Relaxed point defects in Mg2HfZr3Li4N8 (R-3m)

Each is one defect in a periodic cell, named by the atoms that it adds and removes. Nearby atoms may have rearranged, and its site needn't be the most stable one. Unless it was free, the lattice is the bulk crystal's, which may come from another functional.

One N vacancy (Hf6Li24Mg12N47Zr18), relaxed in r2SCAN:
107
Lattice="-3.236 -1.8683 -10.5646 -12.944 -7.4732 -10.5646 -6.472 7.4732 -21.1291" pbc="T T T"
Li -21.037 -2.797 -37.612
Li -19.394 -1.892 -36.355
Hf -19.425 -3.731 -34.235
Zr -17.777 -0.927 -34.237
N -19.43 -1.87 -33.037
Mg -17.796 -2.804 -31.678
Mg -16.183 -0.001 -31.678
N -17.791 -0.942 -30.351
N -14.574 -0.94 -30.352
N -12.946 1.882 -30.358
Zr -17.798 -4.671 -29.143
Hf -16.18 -1.869 -29.135
Zr -14.564 0.93 -29.13
N -17.787 -2.795 -27.914
N -16.178 -0.012 -27.914
N -12.943 0.001 -27.909
N -11.337 2.809 -27.916
Li -17.803 -6.529 -27.052
Li -16.176 -3.738 -27.052
Li -14.555 -0.944 -27.052
Li -12.953 1.872 -27.054
Li -16.177 -5.606 -25.777
Li -14.574 -2.798 -25.774
Li -12.944 0.003 -25.777
Li -11.356 2.795 -25.791
N -16.179 -3.729 -24.898
N -14.57 -0.943 -24.899
N -11.319 -0.937 -24.898
N -12.949 1.876 -24.897
N -9.71 1.879 -24.919
N -8.088 4.668 -24.889
Zr -16.164 -7.458 -23.672
Zr -14.583 -4.664 -23.671
Zr -12.96 -1.853 -23.674
Zr -11.331 0.913 -23.671
Zr -9.708 3.657 -23.743
N -16.178 -5.604 -22.457
N -14.574 -2.794 -22.468
N -12.942 0.001 -22.457
N -9.707 -0.015 -22.468
N -11.319 2.817 -22.472
N -8.094 2.818 -22.472
Mg -14.564 -6.541 -21.114
Mg -12.93 -3.744 -21.125
Mg -11.326 -0.933 -21.114
Mg -9.708 1.884 -21.125
Mg -6.471 1.867 -21.114
Mg -8.042 4.643 -21.097
N -14.573 -4.678 -19.787
N -12.944 -1.858 -19.787
N -9.709 -1.868 -19.794
N -8.081 0.929 -19.787
N -6.472 3.736 -19.794
Zr -14.565 -8.409 -18.578
Zr -12.948 -5.605 -18.565
Zr -11.329 -2.802 -18.565
Zr -9.708 0.001 -18.578
Zr -8.091 2.8 -18.565
Zr -6.47 5.606 -18.565
N -9.708 -3.749 -17.351
N -11.333 -0.93 -17.351
N -6.472 1.86 -17.351
N -14.571 -6.531 -17.35
N -12.942 -3.736 -17.344
N -8.078 -0.928 -17.35
Li -12.95 -7.476 -16.483
Li -11.327 -4.68 -16.49
Li -9.706 -1.868 -16.483
Li -8.089 0.939 -16.487
Li -6.471 3.738 -16.483
Li -11.317 -6.534 -15.211
Li -9.729 -3.759 -15.226
Li -8.08 -0.906 -15.226
Li -6.474 1.856 -15.21
Li -4.825 4.666 -15.226
N -12.956 -7.48 -14.356
N -9.7 -1.875 -14.355
N -11.322 -4.679 -14.333
N -8.096 -4.674 -14.325
N -6.474 -1.865 -14.325
N -4.865 0.932 -14.334
Zr -8.159 -2.763 -13.179
Hf -9.698 -5.599 -13.107
Hf -6.472 -0.011 -13.106
Zr -4.849 2.781 -13.109
N -11.312 -6.531 -11.902
N -9.692 -3.738 -11.908
N -8.079 -0.945 -11.907
N -4.862 -0.945 -11.908
Mg -3.25 -1.877 -10.561
Mg -8.139 -4.699 -10.532
Mg -6.472 -1.813 -10.532
Mg -4.855 0.936 -10.549
N -9.712 -5.607 -9.229
N -8.079 -2.811 -9.229
N -4.868 -2.811 -9.23
N -3.239 0.01 -9.222
Hf -6.473 -3.737 -8.019
Zr -4.852 -0.933 -8
Hf -3.237 1.868 -8.006
N -8.081 -4.666 -6.787
N -3.236 -1.868 -6.778
Li -4.855 -2.803 -5.92
Li -3.233 -0.005 -5.918
Li -1.627 0.965 -4.662
Li -3.239 -1.87 -4.626
Zr -1.549 -0.894 -2.617
